Relaxed structures: R3m BaTiO3(11-20) on Fm-3m BaO(100)

2 cells of BaTiO3(11-20) on 3 of BaO(100), with [1-10-1] along [011]; the film is strained by +3.3% and −2.5% in the plane and +0.7% along its normal. The learned potential PET-MAD placed the film on the substrate, for up to three pairs of terminations. DFT then relaxed up to 6 Å on each side of the interface, with the rest of the substrate held and the rest of the film rigid, and the same atoms of each slab alone.

The interface (35 Ba, 63 O and 14 Ti atoms), relaxed in r2SCAN+rVV10:
112
Lattice="3.9007 0 0 0 11.702 0 0 0 51.84" pbc="T T F"
Ba 3.9 3.9 6.68
Ba 3.9 7.8 6.68
Ba 3.9 11.701 6.68
O 1.946 1.942 6.818
O 1.946 5.843 6.818
O 1.946 9.743 6.818
O 3.893 0.004 9.352
Ba 1.953 1.954 9.41
O 3.893 3.905 9.352
Ba 1.953 5.855 9.41
O 3.893 7.806 9.352
Ba 1.953 9.755 9.41
Ba 0 0 12.19
O 1.95 1.95 12.19
Ba 0 3.901 12.19
O 1.95 5.851 12.19
Ba 0 7.801 12.19
O 1.95 9.752 12.19
O 0 0 14.948
Ba 1.95 1.95 14.948
O 0 3.901 14.948
Ba 1.95 5.851 14.948
O 0 7.801 14.948
Ba 1.95 9.752 14.948
Ba 0 0 17.706
O 1.95 1.95 17.706
Ba 0 3.901 17.706
O 1.95 5.851 17.706
Ba 0 7.801 17.706
O 1.95 9.752 17.706
Ba 1.951 1.971 20.435
Ba 1.952 9.772 20.447
Ba 1.954 5.833 20.521
O 0.006 7.734 20.481
O 0.006 11.698 20.488
O 0.005 3.975 20.576
O 1.969 1.912 22.932
O 1.963 9.81 23.033
Ba 0.011 0.055 23.179
Ba 3.898 7.9 23.21
Ba 3.898 3.738 23.36
O 1.978 5.767 23.745
O 0.032 1.868 25.693
O 0.035 7.812 25.769
Ba 1.983 6.177 26.352
Ba 1.985 0.405 26.874
O 1.984 3.463 26.86
Ti 0.036 3.076 26.991
O 1.987 9.401 26.981
Ti 0.035 8.974 27.091
O 0.035 4.928 28.194
O 0.036 10.813 28.301
O 0.035 1.936 28.375
O 0.038 7.819 28.447
Ti 0.027 6.093 29.622
O 1.986 0.503 29.734
O 1.99 6.31 29.727
Ti 0.036 0.275 29.755
Ba 1.983 3.345 29.788
Ba 1.986 9.124 29.825
O 0.039 4.858 31.056
O 0.038 10.738 31.113
O 0.038 1.951 31.237
O 0.039 7.824 31.256
Ba 1.981 0.37 32.609
Ti 0.017 3.192 32.608
O 2 3.428 32.609
Ba 1.981 6.221 32.609
Ti 0.017 9.043 32.608
O 2 9.279 32.609
O 0.037 1.983 33.997
O 0.037 7.834 33.997
O 0.039 4.906 34.069
O 0.039 10.757 34.069
Ti 0.017 0.267 35.454
O 2 0.502 35.454
Ba 1.981 3.296 35.454
Ti 0.017 6.118 35.454
O 2 6.353 35.454
Ba 1.981 9.147 35.454
O 0.037 4.908 36.843
O 0.037 10.759 36.843
O 0.039 1.981 36.914
O 0.039 7.832 36.914
Ba 1.981 0.37 38.299
Ti 0.017 3.192 38.299
O 2 3.428 38.299
Ba 1.981 6.221 38.299
Ti 0.017 9.043 38.299
O 2 9.279 38.299
O 0.037 1.983 39.688
O 0.037 7.834 39.688
O 0.039 4.906 39.76
O 0.039 10.757 39.76
Ba 1.983 3.313 41.129
Ba 1.983 9.164 41.129
Ti 0.026 0.27 41.171
O 1.99 0.496 41.167
Ti 0.026 6.121 41.171
O 1.99 6.347 41.167
O 0.037 1.943 42.534
O 0.037 7.794 42.534
O 0.035 4.939 42.586
O 0.035 10.79 42.586
Ti 0.035 3.026 43.983
Ti 0.035 8.877 43.983
Ba 1.984 0.351 44.063
O 1.987 3.499 44.074
Ba 1.984 6.202 44.063
O 1.987 9.35 44.074
O 0.035 1.767 45.17
O 0.035 7.618 45.17

The strained slab of R3m BaTiO3(11-20) alone (14 Ba, 42 O and 14 Ti atoms), relaxed in r2SCAN+rVV10:
70
Lattice="3.9007 0 0 0 11.702 0 0 0 33.6" pbc="T T F"
O 0.039 1.768 7.089
O 0.039 7.618 7.088
Ba 1.989 0.336 8.181
O 1.989 3.475 8.208
Ba 1.989 6.186 8.181
O 1.989 9.326 8.206
Ti 0.039 3.015 8.286
Ti 0.039 8.866 8.285
O 0.039 4.923 9.646
O 0.039 10.775 9.646
O 0.039 1.921 9.732
O 0.039 7.773 9.731
Ti 0.037 0.247 11.071
O 1.99 0.473 11.078
Ba 1.987 3.29 11.123
Ti 0.036 6.099 11.072
O 1.991 6.324 11.078
Ba 1.987 9.142 11.122
O 0.041 4.861 12.457
O 0.041 10.712 12.457
O 0.041 1.946 12.589
O 0.041 7.797 12.589
Ba 1.984 0.355 13.958
Ti 0.019 3.177 13.958
O 2.002 3.413 13.958
Ba 1.984 6.207 13.958
Ti 0.019 9.028 13.958
O 2.002 9.264 13.958
O 0.04 1.968 15.347
O 0.04 7.819 15.347
O 0.041 4.892 15.418
O 0.041 10.742 15.418
Ti 0.019 0.252 16.803
O 2.002 0.487 16.803
Ba 1.984 3.281 16.803
Ti 0.019 6.103 16.803
O 2.002 6.338 16.803
Ba 1.984 9.132 16.803
O 0.04 4.893 18.192
O 0.04 10.744 18.192
O 0.041 1.966 18.263
O 0.041 7.817 18.263
Ba 1.984 0.355 19.649
Ti 0.019 3.177 19.648
O 2.002 3.413 19.648
Ba 1.984 6.207 19.649
Ti 0.019 9.028 19.648
O 2.002 9.264 19.648
O 0.04 1.968 21.037
O 0.04 7.819 21.037
O 0.041 4.892 21.109
O 0.041 10.742 21.109
Ti 0.029 0.255 22.52
O 1.993 0.481 22.517
Ba 1.985 3.299 22.478
Ti 0.029 6.106 22.52
O 1.993 6.332 22.517
Ba 1.985 9.15 22.478
O 0.04 1.928 23.884
O 0.038 4.924 23.935
O 0.04 7.779 23.884
O 0.038 10.775 23.935
Ti 0.038 3.011 25.333
Ti 0.038 8.862 25.333
Ba 1.987 0.336 25.412
O 1.99 3.484 25.423
Ba 1.987 6.187 25.412
O 1.99 9.335 25.423
O 0.037 1.752 26.519
O 0.037 7.603 26.519
